Relaxed structures from a DFT study of Y on S's site in free-standing monolayer 2H-WS2

They can include metastable forms and reference structures, such as a clean host or a free molecule. Learned potentials proposed many of the starting structures, and made any amorphous part.

A slab (S71W36Y, charge +2, net moment 1 μB), relaxed in r2SCAN+rVV10:
108
Lattice="19.0199 0 0 -9.5099 16.4717 0 0 0 19" pbc="T T F"
S 0.003 1.839 7.444
S 3.223 1.828 7.559
S 15.806 1.835 7.563
S -1.6 4.592 7.598
S 1.603 4.614 7.578
S -7.935 15.54 7.586
S 4.736 15.544 7.64
S 7.933 15.535 7.575
S 6.351 1.84 7.671
S 9.51 1.836 7.686
S 12.67 1.84 7.668
S 4.775 4.586 7.662
S 7.935 4.581 7.69
S 11.094 4.582 7.693
S 14.256 4.588 7.674
S -3.182 7.312 7.684
S -0.003 7.327 7.66
S 3.185 7.323 7.67
S 6.351 7.326 7.689
S 9.515 7.325 7.7
S 12.677 7.324 7.699
S -4.762 10.062 7.698
S -1.592 10.059 7.685
S 1.586 10.061 7.678
S 4.763 10.065 7.685
S 7.932 10.065 7.691
S 11.096 10.065 7.697
S -6.349 12.807 7.678
S -3.173 12.803 7.681
S -0.004 12.805 7.68
S 3.167 12.802 7.671
S 6.348 12.805 7.665
S 9.514 12.803 7.67
S -4.743 15.545 7.652
S -1.584 15.556 7.675
S 1.576 15.555 7.67
W 1.572 2.707 9.028
W 17.462 2.675 9.049
W 15.874 0.02 9.15
W -0.014 0.089 9.063
W 3.14 0.026 9.159
W 6.333 0.006 9.228
W 9.509 0 9.242
W 12.683 0.003 9.221
W 4.737 2.748 9.213
W 7.922 2.749 9.25
W 11.1 2.747 9.249
W 14.284 2.742 9.215
W 0.003 5.457 9.17
W 3.178 5.477 9.212
W 6.345 5.492 9.248
W 15.855 5.467 9.229
W -1.586 8.219 9.241
W 1.588 8.221 9.233
W 4.759 8.234 9.248
W -0.001 10.973 9.244
W 3.172 10.978 9.242
W 6.347 10.99 9.247
W -4.765 13.73 9.234
W -1.59 13.726 9.242
W 1.587 13.725 9.236
W 4.761 13.727 9.221
W -7.939 13.755 9.221
W 7.936 13.751 9.213
W 9.513 5.493 9.261
W 12.682 5.489 9.257
W 7.929 8.24 9.26
W 11.096 8.239 9.266
W 14.266 8.229 9.261
W -6.346 10.99 9.258
W -3.173 10.978 9.252
W 9.511 10.988 9.253
S 3.055 1.827 10.728
S 15.953 1.81 10.725
S -1.527 4.455 10.748
S 1.553 4.488 10.732
S -7.992 15.682 10.718
S 7.971 15.667 10.711
S 6.313 1.832 10.793
S 9.511 1.827 10.81
S 12.707 1.824 10.791
S 4.746 4.565 10.788
S 7.922 4.573 10.819
S 11.1 4.57 10.821
S 14.279 4.555 10.798
S -3.158 7.292 10.807
S 0.004 7.271 10.775
S 3.166 7.298 10.794
S 6.338 7.321 10.818
S 9.51 7.323 10.828
S 12.684 7.317 10.827
S -4.756 10.069 10.82
S -1.582 10.052 10.808
S 1.586 10.052 10.802
S 4.758 10.071 10.808
S 7.925 10.079 10.819
S 11.093 10.078 10.825
S -6.359 12.845 10.801
S -3.179 12.819 10.806
S 0.001 12.81 10.802
S 3.179 12.818 10.796
S 6.353 12.843 10.79
S 9.506 12.845 10.792
S -4.798 15.583 10.764
S -1.596 15.561 10.801
S 1.596 15.558 10.796
S 4.793 15.577 10.754
Y 0.096 2.309 11.556

A slab (S71W36Y, charge +2, net moment 1 μB), relaxed in r2SCAN+rVV10:
108
Lattice="19.0199 0 0 -9.5099 16.4717 0 0 0 19" pbc="T T F"
S 0.005 1.836 7.446
S 3.224 1.827 7.559
S 15.807 1.83 7.561
S -1.596 4.596 7.591
S 1.605 4.604 7.583
S -7.931 15.537 7.582
S -4.738 15.543 7.646
S 4.743 15.542 7.641
S 7.938 15.535 7.578
S 6.354 1.837 7.666
S 9.514 1.834 7.682
S 12.674 1.838 7.665
S 4.775 4.584 7.663
S 7.936 4.579 7.686
S 11.096 4.579 7.688
S 14.257 4.584 7.668
S -3.179 7.313 7.677
S 0.003 7.323 7.657
S 3.188 7.317 7.67
S 6.352 7.323 7.687
S 9.516 7.322 7.695
S 12.679 7.322 7.692
S -4.759 10.061 7.689
S -1.586 10.057 7.679
S 1.591 10.058 7.676
S 4.767 10.062 7.684
S 7.933 10.063 7.688
S 11.097 10.063 7.69
S -6.345 12.805 7.67
S -3.168 12.8 7.674
S 0.002 12.803 7.675
S 3.173 12.8 7.669
S 6.353 12.804 7.665
S 9.515 12.801 7.667
S -1.578 15.553 7.669
S 1.583 15.553 7.667
W 1.574 2.695 9.034
W 17.46 2.683 9.042
W -0.002 0.086 9.064
W 3.146 0.021 9.155
W 6.339 0.002 9.223
W 12.688 0.001 9.22
W 15.879 0.019 9.152
W 4.741 2.744 9.211
W 7.926 2.746 9.245
W 11.103 2.745 9.245
W 14.288 2.742 9.212
W 0.005 5.454 9.169
W 3.178 5.472 9.214
W 6.347 5.489 9.246
W 15.854 5.468 9.222
W -1.583 8.217 9.235
W 1.591 8.218 9.232
W 4.762 8.23 9.248
W -3.169 10.975 9.245
W 0.004 10.97 9.239
W 3.176 10.975 9.24
W 6.351 10.987 9.246
W 9.514 10.986 9.249
W -4.76 13.727 9.226
W -1.585 13.723 9.235
W 1.592 13.723 9.233
W 4.766 13.726 9.221
W 7.941 13.75 9.213
W -7.934 13.751 9.216
W 0.003 16.469 9.237
W 9.515 5.491 9.256
W 12.683 5.488 9.25
W -4.752 8.228 9.253
W 7.931 8.238 9.257
W 11.099 8.237 9.259
W -6.342 10.988 9.251
S 3.064 1.819 10.726
S 15.96 1.812 10.725
S -1.532 4.464 10.743
S 1.551 4.477 10.737
S -7.98 15.674 10.715
S 7.98 15.668 10.713
S 6.318 1.827 10.789
S 9.514 1.824 10.805
S 12.71 1.824 10.789
S 4.75 4.56 10.788
S 7.926 4.57 10.815
S 11.102 4.569 10.816
S 14.28 4.556 10.792
S -3.157 7.292 10.8
S 0.006 7.27 10.773
S 3.168 7.295 10.794
S 6.342 7.317 10.816
S 9.514 7.321 10.823
S 12.686 7.316 10.82
S -1.579 10.05 10.802
S 1.589 10.05 10.799
S -4.753 10.067 10.812
S 4.761 10.068 10.807
S 7.93 10.076 10.816
S 11.097 10.076 10.819
S -6.353 12.841 10.795
S -3.175 12.816 10.798
S 0.004 12.808 10.797
S 3.183 12.815 10.794
S 6.358 12.84 10.79
S 9.512 12.841 10.79
S -4.791 15.578 10.758
S -1.592 15.557 10.795
S 1.599 15.556 10.793
S 4.797 15.576 10.755
Y 0.041 2.317 11.554

A slab (S71W36Y, net moment 1 μB), relaxed in r2SCAN+rVV10:
108
Lattice="19.0199 0 0 -9.5099 16.4717 0 0 0 19" pbc="T T F"
S 0.006 1.834 7.547
S 3.243 1.803 7.633
S 15.799 1.815 7.646
S 1.598 4.648 7.635
S 7.891 15.523 7.649
S 6.359 1.835 7.748
S -1.591 4.598 7.669
S 4.777 4.588 7.733
S -0.004 7.344 7.733
S 3.185 7.333 7.749
S -7.909 15.541 7.67
S -4.735 15.539 7.732
S 4.719 15.535 7.717
S 9.513 1.833 7.771
S 12.668 1.835 7.751
S 7.938 4.581 7.774
S 11.098 4.58 7.779
S 14.261 4.582 7.755
S -3.178 7.315 7.767
S 6.352 7.329 7.774
S 9.518 7.326 7.789
S 12.681 7.323 7.788
S -4.76 10.063 7.788
S -1.593 10.067 7.772
S 1.584 10.069 7.763
S 4.76 10.067 7.772
S 7.931 10.067 7.78
S 11.098 10.066 7.788
S -6.348 12.807 7.768
S -3.172 12.802 7.772
S -0.007 12.806 7.768
S 3.16 12.8 7.758
S 6.341 12.8 7.752
S 9.514 12.806 7.756
S -1.581 15.552 7.762
S 1.571 15.552 7.758
W 18.978 0.055 9.142
W 1.602 2.749 9.091
W 17.453 2.681 9.138
W 3.161 0.02 9.234
W 15.848 0 9.228
W 0.011 5.469 9.234
W 6.336 0.003 9.31
W 9.507 -0.001 9.328
W 4.745 2.75 9.279
W 7.925 2.746 9.33
W 11.101 2.743 9.333
W 14.283 2.737 9.291
W -3.152 5.462 9.303
W 3.17 5.477 9.279
W 6.343 5.492 9.326
W 9.515 5.492 9.346
W 12.689 5.486 9.34
W -4.749 8.228 9.347
W -1.585 8.225 9.321
W 1.586 8.228 9.311
W 4.756 8.235 9.331
W 7.929 8.24 9.346
W -6.343 10.99 9.348
W -3.172 10.979 9.342
W -0.002 10.976 9.331
W 3.169 10.978 9.329
W 6.342 10.988 9.334
W 9.511 10.992 9.341
W -4.763 13.731 9.321
W -1.589 13.726 9.331
W 1.582 13.724 9.325
W 4.753 13.725 9.305
W 7.928 13.748 9.293
W -7.939 13.757 9.304
W 3.168 16.47 9.305
W 11.099 8.238 9.354
S 3.066 1.84 10.79
S 15.953 1.803 10.799
S -1.51 4.447 10.808
S 1.543 4.477 10.791
S 0.006 7.271 10.847
S -4.793 15.585 10.847
S 4.779 15.571 10.839
S -7.995 15.688 10.808
S 7.954 15.662 10.8
S 6.311 1.834 10.869
S 9.511 1.827 10.893
S 12.71 1.823 10.872
S 14.295 4.55 10.874
S 4.737 4.564 10.858
S 7.92 4.572 10.897
S 11.105 4.568 10.903
S -3.148 7.283 10.886
S 3.16 7.291 10.869
S 6.335 7.317 10.898
S 9.511 7.321 10.912
S 12.69 7.312 10.911
S -4.754 10.066 10.908
S -1.582 10.051 10.895
S 1.584 10.051 10.887
S 4.754 10.067 10.894
S 7.924 10.079 10.904
S 11.093 10.079 10.911
S -6.361 12.849 10.887
S -3.18 12.82 10.894
S -0.001 12.81 10.891
S 3.175 12.816 10.883
S 6.35 12.842 10.874
S 9.504 12.851 10.875
S -1.597 15.562 10.887
S 1.592 15.558 10.883
Y 0.163 1.948 11.453

A slab (S71W36Y, charge +1, net moment 2 μB), relaxed in r2SCAN+rVV10:
108
Lattice="19.0199 0 0 -9.5099 16.4717 0 0 0 19" pbc="T T F"
S 0 1.83 7.498
S 3.215 1.824 7.628
S 15.807 1.825 7.628
S -1.602 4.615 7.628
S 1.602 4.616 7.628
S -7.897 15.521 7.628
S 7.898 15.522 7.627
S 6.349 1.84 7.742
S 12.672 1.84 7.741
S 4.769 4.583 7.735
S 14.251 4.583 7.734
S -3.183 7.323 7.741
S 0 7.347 7.712
S 3.183 7.322 7.741
S -1.589 10.071 7.749
S 1.59 10.07 7.749
S -6.344 12.799 7.742
S -3.168 12.805 7.75
S 3.169 12.805 7.749
S 6.345 12.799 7.741
S 9.511 12.795 7.735
S -4.731 15.543 7.713
S 4.732 15.543 7.712
S -1.578 15.558 7.749
S 1.579 15.558 7.749
S 9.51 1.837 7.764
S 7.93 4.579 7.769
S 11.091 4.58 7.769
S 6.346 7.322 7.769
S 9.51 7.32 7.778
S 12.674 7.322 7.769
S -4.761 10.063 7.764
S 4.761 10.062 7.763
S 7.927 10.06 7.768
S 11.094 10.06 7.769
S 0 12.811 7.753
W 0.001 0.046 9.09
W -1.544 2.722 9.093
W 1.546 2.722 9.091
W 3.151 0.012 9.214
W 15.871 0.012 9.213
W 0 5.467 9.214
W 6.334 0.005 9.298
W 9.51 0.002 9.319
W 12.688 0.005 9.297
W 4.731 2.746 9.278
W 7.919 2.746 9.326
W 11.102 2.746 9.325
W 14.29 2.746 9.277
W -3.158 5.469 9.277
W 3.158 5.468 9.278
W 6.336 5.488 9.324
W 9.51 5.49 9.339
W 12.685 5.488 9.324
W -4.752 8.23 9.325
W -1.585 8.227 9.297
W 1.586 8.227 9.297
W 4.753 8.23 9.325
W 7.925 8.236 9.339
W 11.096 8.236 9.339
W -6.343 10.986 9.326
W -3.171 10.98 9.319
W 0 10.978 9.313
W 3.172 10.98 9.318
W 6.344 10.986 9.325
W 9.51 10.986 9.324
W -7.937 13.748 9.278
W -4.763 13.73 9.298
W -1.587 13.728 9.314
W 1.589 13.728 9.313
W 4.764 13.73 9.297
W 7.938 13.748 9.277
S 3.038 1.824 10.778
S 15.982 1.824 10.778
S -1.514 4.465 10.778
S 1.513 4.464 10.778
S 0 7.272 10.828
S -4.797 15.581 10.829
S 4.798 15.58 10.827
S -7.986 15.675 10.779
S 7.986 15.674 10.776
S 6.303 1.83 10.863
S 9.511 1.828 10.886
S 12.718 1.83 10.862
S 4.727 4.559 10.857
S 7.916 4.57 10.894
S 11.105 4.57 10.894
S 14.295 4.558 10.857
S -3.151 7.288 10.862
S 3.151 7.288 10.862
S 6.331 7.315 10.894
S 9.51 7.32 10.904
S 12.689 7.315 10.894
S -4.753 10.067 10.886
S -1.582 10.052 10.873
S 1.584 10.052 10.872
S 4.754 10.067 10.885
S 7.925 10.077 10.894
S 11.095 10.076 10.894
S -6.359 12.844 10.863
S -3.18 12.819 10.873
S 0.001 12.811 10.876
S 3.182 12.82 10.872
S 6.359 12.844 10.862
S 9.51 12.845 10.857
S -1.597 15.562 10.873
S 1.599 15.562 10.872
Y 0.011 1.82 11.502

A slab (S71W36Y, charge +1), relaxed in r2SCAN+rVV10:
108
Lattice="19.0199 0 0 -9.5099 16.4717 0 0 0 19" pbc="T T F"
S 0.015 1.839 7.498
S 3.251 1.802 7.588
S 15.809 1.834 7.606
S 1.6 4.659 7.589
S 7.911 15.52 7.607
S 6.363 1.835 7.697
S 9.516 1.834 7.717
S 12.67 1.839 7.7
S -1.588 4.558 7.661
S 4.788 4.594 7.675
S 7.95 4.586 7.72
S 11.109 4.586 7.737
S 14.273 4.587 7.729
S -3.175 7.3 7.749
S -0.012 7.332 7.703
S 3.187 7.338 7.698
S 6.362 7.336 7.72
S 9.53 7.332 7.747
S -1.602 10.057 7.742
S 1.576 10.063 7.717
S 4.762 10.069 7.718
S 7.942 10.072 7.737
S -6.361 12.816 7.749
S -3.186 12.8 7.741
S -0.018 12.8 7.723
S 3.155 12.796 7.702
S 6.343 12.798 7.7
S 9.524 12.812 7.729
S -4.751 15.54 7.702
S -1.591 15.549 7.716
S 1.565 15.55 7.702
S 4.716 15.533 7.661
S -7.942 15.563 7.661
S 12.689 7.325 7.761
S -4.764 10.06 7.767
S 11.103 10.071 7.761
W 1.62 2.764 9.036
W 18.922 0.093 9.117
W 17.463 2.614 9.115
W 3.151 0.036 9.204
W 4.756 2.762 9.227
W 0.021 5.455 9.205
W 3.186 5.483 9.227
W 4.749 13.721 9.249
W 3.163 16.468 9.249
W 6.338 16.47 9.18
W 6.331 0.007 9.268
W 9.504 -0.001 9.275
W 7.931 2.75 9.277
W 11.102 2.744 9.284
W 14.281 2.731 9.253
W -3.143 5.448 9.288
W 6.353 5.498 9.271
W 9.522 5.494 9.301
W 12.693 5.484 9.31
W -4.746 8.223 9.328
W -1.585 8.217 9.297
W 1.587 8.224 9.268
W 4.762 8.238 9.278
W 7.935 8.243 9.301
W 11.103 8.24 9.324
W -6.346 10.995 9.327
W -3.175 10.978 9.316
W -0.005 10.972 9.291
W 3.167 10.976 9.276
W 6.343 10.988 9.285
W 9.511 10.995 9.31
W -4.771 13.736 9.296
W -1.595 13.726 9.29
W 1.578 13.722 9.271
W 7.922 13.747 9.254
W -7.948 13.771 9.287
S 6.319 1.843 10.818
S 9.511 1.827 10.842
S 12.702 1.814 10.825
S 15.927 1.779 10.764
S 3.093 1.858 10.752
S -1.488 4.4 10.787
S 1.573 4.496 10.753
S 14.293 4.538 10.847
S 4.754 4.575 10.806
S 7.925 4.574 10.847
S 0.014 7.264 10.815
S 3.171 7.295 10.819
S 6.34 7.32 10.847
S 1.587 10.049 10.841
S 4.753 10.068 10.842
S 0 12.811 10.845
S 3.172 12.814 10.828
S 6.338 12.838 10.826
S 9.493 12.854 10.847
S -4.796 15.596 10.814
S -1.598 15.566 10.84
S 1.589 15.556 10.827
S 4.771 15.565 10.785
S 7.921 15.649 10.764
S -8.026 15.727 10.786
S 11.103 4.563 10.863
S -3.143 7.274 10.867
S 9.51 7.32 10.873
S 12.689 7.308 10.885
S -4.754 10.066 10.885
S -1.578 10.051 10.864
S 7.919 10.079 10.863
S 11.089 10.079 10.885
S -3.18 12.824 10.863
S -6.366 12.858 10.867
Y 0.385 2.068 11.502

A slab (S71W36Y, charge +1, net moment 2 μB), relaxed in HSE06:
108
Lattice="18.9535 0 0 -9.4768 16.4142 0 0 0 19" pbc="T T F"
S -0.001 1.824 7.502
S 3.204 1.818 7.625
S 15.751 1.819 7.627
S -1.597 4.599 7.627
S 1.596 4.601 7.625
S -7.87 15.467 7.625
S 7.87 15.467 7.625
S 6.325 1.834 7.734
S 12.629 1.834 7.734
S 4.751 4.567 7.728
S 14.202 4.567 7.729
S -3.171 7.296 7.734
S 0 7.321 7.706
S 3.171 7.297 7.734
S -1.584 10.035 7.739
S 1.584 10.035 7.739
S -6.323 12.755 7.734
S -3.158 12.761 7.739
S 0 12.767 7.743
S 3.157 12.761 7.739
S 6.323 12.756 7.734
S 9.477 12.752 7.729
S -4.716 15.489 7.706
S -1.574 15.504 7.739
S 1.574 15.504 7.74
S 4.716 15.49 7.706
S 9.477 1.831 7.753
S 7.901 4.564 7.757
S 11.053 4.564 7.758
S 6.323 7.297 7.757
S 9.477 7.295 7.765
S 12.63 7.296 7.758
S -4.744 10.028 7.753
S 4.744 10.028 7.753
S 7.899 10.026 7.758
S 11.055 10.026 7.758
W 0 0.041 9.086
W -1.543 2.715 9.089
W 1.544 2.715 9.085
W 3.14 0.011 9.205
W 15.814 0.011 9.206
W 0 5.449 9.206
W 6.311 0.005 9.285
W 9.477 0.002 9.304
W 12.642 0.005 9.285
W 4.715 2.737 9.268
W 7.891 2.737 9.31
W 11.062 2.737 9.311
W 14.238 2.737 9.269
W -3.148 5.451 9.269
W 3.148 5.451 9.268
W 6.314 5.469 9.31
W 9.477 5.471 9.322
W 12.64 5.469 9.311
W -4.736 8.202 9.311
W -1.58 8.199 9.285
W 1.58 8.199 9.285
W 4.736 8.202 9.31
W 7.897 8.207 9.322
W 11.056 8.207 9.322
W -6.322 10.948 9.311
W -3.161 10.942 9.304
W 0 10.94 9.299
W 3.16 10.942 9.304
W 6.322 10.948 9.31
W 9.477 10.947 9.31
W -7.91 13.698 9.269
W -4.746 13.682 9.285
W -1.582 13.68 9.299
W 1.582 13.68 9.299
W 4.745 13.682 9.285
W 7.91 13.698 9.269
S 3.032 1.817 10.767
S 6.284 1.824 10.846
S 12.67 1.824 10.847
S 15.921 1.817 10.768
S -1.51 4.454 10.767
S 1.51 4.453 10.766
S 4.712 4.545 10.842
S 14.241 4.545 10.843
S 0 7.249 10.813
S -3.142 7.266 10.846
S 3.142 7.266 10.846
S -6.335 12.796 10.846
S 6.335 12.796 10.846
S 9.476 12.797 10.842
S -4.778 15.526 10.813
S 4.778 15.525 10.813
S -7.954 15.616 10.767
S 7.955 15.616 10.766
S 9.477 1.822 10.866
S 7.889 4.555 10.874
S 11.064 4.555 10.875
S 6.31 7.291 10.874
S 9.477 7.295 10.882
S 12.644 7.291 10.875
S -4.737 10.032 10.866
S -1.578 10.019 10.854
S 1.577 10.018 10.854
S 4.737 10.032 10.866
S 7.897 10.04 10.874
S 11.056 10.04 10.874
S -3.169 12.775 10.854
S 0 12.767 10.856
S 3.168 12.775 10.854
S -1.591 15.507 10.854
S 1.591 15.507 10.854
Y 0.018 1.816 11.498

A slab (S71W36Y, charge +1), relaxed in HSE06:
108
Lattice="18.9535 0 0 -9.4768 16.4142 0 0 0 19" pbc="T T F"
S 0.013 1.832 7.501
S 3.241 1.794 7.585
S 15.756 1.83 7.604
S 1.595 4.645 7.586
S 7.884 15.467 7.604
S 6.34 1.829 7.691
S 9.482 1.828 7.709
S 12.625 1.832 7.693
S -1.584 4.541 7.658
S 4.772 4.579 7.671
S 7.921 4.569 7.712
S 11.069 4.57 7.727
S 14.223 4.571 7.722
S -3.165 7.273 7.74
S -0.013 7.305 7.697
S 3.175 7.312 7.692
S 6.338 7.31 7.712
S 9.495 7.306 7.736
S 12.644 7.298 7.749
S -1.597 10.022 7.732
S 1.57 10.027 7.709
S 4.744 10.034 7.709
S 7.913 10.037 7.727
S 11.063 10.036 7.748
S -6.34 12.772 7.739
S -3.175 12.755 7.732
S -0.019 12.756 7.714
S 3.142 12.751 7.694
S 6.32 12.754 7.693
S 9.49 12.767 7.721
S -7.916 15.508 7.657
S -4.736 15.486 7.696
S -1.587 15.495 7.708
S 1.558 15.495 7.694
S 4.698 15.479 7.653
S -4.748 10.025 7.755
W 1.616 2.756 9.03
W 18.856 0.089 9.113
W 17.401 2.607 9.113
W 3.139 0.034 9.196
W 14.23 2.722 9.244
W 4.741 2.753 9.219
W 0.019 5.437 9.197
W 3.176 5.465 9.219
W 4.731 13.673 9.237
W 7.893 13.699 9.243
W 3.15 16.41 9.237
W 6.311 16.411 9.17
W 6.308 0.007 9.256
W 9.47 -0.001 9.263
W 7.903 2.74 9.265
W 11.063 2.734 9.271
W -3.135 5.429 9.277
W 6.331 5.479 9.26
W 9.488 5.475 9.286
W 12.647 5.465 9.295
W -4.731 8.194 9.311
W -1.58 8.188 9.283
W 1.581 8.195 9.257
W 4.745 8.21 9.265
W 7.906 8.215 9.286
W 11.064 8.211 9.307
W -3.165 10.939 9.3
W -0.006 10.934 9.277
W 3.155 10.937 9.263
W 6.32 10.949 9.271
W -6.325 10.956 9.31
W 9.477 10.956 9.294
W -7.922 13.721 9.276
W -4.755 13.687 9.282
W -1.59 13.678 9.276
W 1.571 13.674 9.258
S 3.085 1.852 10.739
S 1.568 4.482 10.739
S 6.299 1.836 10.803
S 9.478 1.82 10.824
S 12.655 1.807 10.809
S 15.866 1.771 10.751
S -1.489 4.392 10.775
S 11.063 4.548 10.843
S 14.239 4.523 10.831
S 4.74 4.56 10.792
S 7.898 4.559 10.829
S 0.012 7.241 10.799
S -3.135 7.252 10.849
S 3.161 7.273 10.804
S 6.318 7.296 10.829
S -1.574 10.016 10.844
S 1.581 10.015 10.824
S 4.736 10.034 10.824
S 7.891 10.043 10.843
S -6.344 12.809 10.848
S -3.169 12.778 10.844
S -0.001 12.766 10.827
S 3.159 12.769 10.81
S 6.314 12.792 10.809
S 9.458 12.806 10.831
S -4.779 15.54 10.798
S -1.592 15.511 10.823
S 1.582 15.501 10.81
S 4.751 15.509 10.769
S 7.888 15.591 10.75
S -7.996 15.665 10.773
S 9.477 7.295 10.852
S 12.643 7.284 10.864
S -4.739 10.031 10.864
S 11.05 10.043 10.864
Y 0.402 2.063 11.499

A slab (S71W36Y, net moment 1 μB), relaxed in HSE06:
108
Lattice="18.9535 0 0 -9.4768 16.4142 0 0 0 19" pbc="T T F"
S 0.004 1.827 7.553
S 3.234 1.795 7.634
S 15.743 1.809 7.65
S 1.592 4.636 7.636
S 6.337 1.829 7.746
S -1.587 4.582 7.672
S 4.761 4.572 7.732
S -0.005 7.318 7.733
S 3.173 7.308 7.747
S -7.883 15.486 7.673
S -4.719 15.485 7.732
S 4.702 15.481 7.717
S 7.863 15.469 7.653
S 9.48 1.827 7.768
S 12.624 1.829 7.75
S 7.91 4.565 7.771
S 11.06 4.564 7.778
S 14.211 4.567 7.756
S -3.168 7.289 7.767
S 6.329 7.304 7.771
S 9.484 7.3 7.786
S 12.636 7.297 7.786
S -4.745 10.027 7.786
S -1.589 10.031 7.77
S 1.577 10.034 7.761
S 4.743 10.032 7.769
S 7.903 10.032 7.778
S 11.058 10.031 7.786
S -6.328 12.763 7.767
S -3.162 12.757 7.769
S -0.008 12.761 7.766
S 3.148 12.756 7.756
S 6.318 12.756 7.751
S 9.481 12.761 7.757
S -1.577 15.497 7.76
S 1.565 15.497 7.755
W 18.912 0.051 9.143
W 1.601 2.743 9.086
W 17.39 2.673 9.138
W 3.149 0.019 9.231
W 15.79 -0.001 9.226
W 0.01 5.45 9.231
W 6.314 0.003 9.304
W 9.474 -0.001 9.321
W 4.731 2.741 9.273
W 7.898 2.737 9.323
W 11.061 2.734 9.326
W 14.231 2.728 9.288
W -3.143 5.444 9.3
W 3.16 5.46 9.274
W 6.321 5.473 9.319
W 9.482 5.473 9.338
W 12.644 5.467 9.334
W -4.733 8.199 9.341
W -1.58 8.197 9.316
W 1.58 8.2 9.305
W 4.74 8.207 9.323
W 7.901 8.211 9.338
W 11.06 8.21 9.347
W -3.162 10.941 9.335
W -0.003 10.938 9.324
W 3.157 10.94 9.321
W 6.319 10.949 9.327
W -6.322 10.951 9.341
W 9.477 10.953 9.334
W -7.912 13.707 9.3
W -4.747 13.683 9.315
W -1.585 13.678 9.324
W 1.575 13.676 9.317
W 4.735 13.677 9.299
W 7.9 13.699 9.289
W 3.155 16.412 9.299
S 3.059 1.835 10.78
S 15.892 1.796 10.792
S -1.507 4.435 10.801
S 1.54 4.464 10.782
S 4.723 4.549 10.847
S 0.006 7.247 10.837
S -4.775 15.53 10.836
S 4.76 15.515 10.83
S -7.965 15.629 10.8
S 7.922 15.603 10.792
S 6.29 1.828 10.857
S 9.477 1.821 10.881
S 12.663 1.816 10.863
S 14.242 4.534 10.866
S 7.892 4.557 10.885
S 11.065 4.552 10.892
S -3.139 7.259 10.877
S 3.15 7.268 10.858
S 6.313 7.292 10.886
S 9.477 7.296 10.9
S 12.644 7.287 10.9
S -4.738 10.031 10.897
S -1.577 10.017 10.884
S 1.578 10.017 10.876
S 4.736 10.032 10.882
S 7.895 10.043 10.892
S 11.053 10.043 10.9
S -6.338 12.802 10.877
S -3.169 12.775 10.883
S -0.002 12.765 10.88
S 3.163 12.771 10.871
S 6.326 12.795 10.863
S 9.469 12.804 10.866
S -1.592 15.507 10.875
S 1.585 15.503 10.871
Y 0.179 1.954 11.447

A slab (S71W36Y, charge +2, net moment 1 μB), relaxed in HSE06:
108
Lattice="18.9535 0 0 -9.4768 16.4142 0 0 0 19" pbc="T T F"
S 0.003 1.825 7.443
S 3.215 1.812 7.548
S 15.756 1.829 7.562
S -1.597 4.557 7.6
S 1.597 4.607 7.555
S 4.762 4.565 7.644
S -0.011 7.296 7.649
S 3.173 7.298 7.649
S 6.323 12.755 7.648
S -7.914 15.485 7.587
S -4.735 15.486 7.647
S 4.714 15.485 7.622
S 7.903 15.474 7.565
S 6.327 1.828 7.659
S 9.476 1.825 7.672
S 12.626 1.83 7.655
S 7.91 4.56 7.675
S 11.06 4.562 7.683
S 14.212 4.567 7.673
S -3.171 7.274 7.684
S 6.331 7.297 7.671
S 9.486 7.295 7.687
S 12.636 7.292 7.694
S -4.748 10.019 7.693
S -1.593 10.018 7.676
S 1.574 10.022 7.661
S 4.745 10.028 7.665
S 7.906 10.026 7.675
S 11.058 10.025 7.689
S -6.332 12.76 7.674
S -3.169 12.753 7.674
S -0.012 12.755 7.666
S 3.15 12.753 7.652
S 9.482 12.755 7.662
S -1.585 15.496 7.664
S 1.565 15.496 7.654
W 1.574 2.715 9.002
W 15.81 0.009 9.134
W -0.034 0.08 9.06
W 17.407 2.648 9.053
W 3.123 0.022 9.15
W 6.306 0.002 9.214
W 4.721 2.738 9.196
W 7.894 2.735 9.231
W 11.06 2.732 9.232
W 14.232 2.725 9.204
W 0.003 5.431 9.155
W 15.805 5.435 9.228
W 3.17 5.458 9.186
W 6.324 5.47 9.226
W 9.481 5.469 9.244
W 12.639 5.463 9.247
W -1.582 8.185 9.23
W 1.58 8.188 9.212
W 4.742 8.203 9.223
W 7.901 8.207 9.24
W -3.165 10.934 9.241
W -0.005 10.93 9.226
W 3.158 10.935 9.218
W 6.322 10.946 9.225
W 9.476 10.946 9.238
W 12.628 10.947 9.248
W -4.753 13.679 9.224
W -1.589 13.674 9.226
W 1.576 13.672 9.215
W 4.74 13.673 9.198
W 7.903 13.696 9.196
W 11.036 13.704 9.214
W -0.005 16.41 9.223
W 3.157 16.411 9.201
W 11.058 8.205 9.253
W 14.216 8.193 9.254
S 3.041 1.825 10.709
S 15.885 1.788 10.708
S -1.506 4.418 10.74
S 1.557 4.483 10.704
S -4.784 15.527 10.749
S 4.767 15.513 10.73
S -7.973 15.626 10.711
S 7.925 15.595 10.695
S 6.29 1.824 10.772
S 9.475 1.815 10.787
S 12.657 1.808 10.771
S 11.059 4.547 10.802
S 14.229 4.529 10.786
S 4.732 4.551 10.762
S 7.894 4.554 10.794
S 0.006 7.242 10.754
S -3.144 7.26 10.796
S 3.157 7.273 10.765
S 6.315 7.292 10.79
S 9.474 7.293 10.807
S 12.638 7.285 10.813
S -4.741 10.029 10.806
S -1.577 10.014 10.79
S 1.58 10.012 10.776
S 4.738 10.031 10.78
S 7.893 10.038 10.795
S 11.05 10.037 10.808
S -6.34 12.795 10.788
S -3.17 12.771 10.789
S -0.001 12.761 10.779
S 3.164 12.767 10.768
S 6.324 12.789 10.765
S 9.465 12.792 10.776
S -1.593 15.502 10.78
S 1.586 15.497 10.771
Y 0.221 2.279 11.557
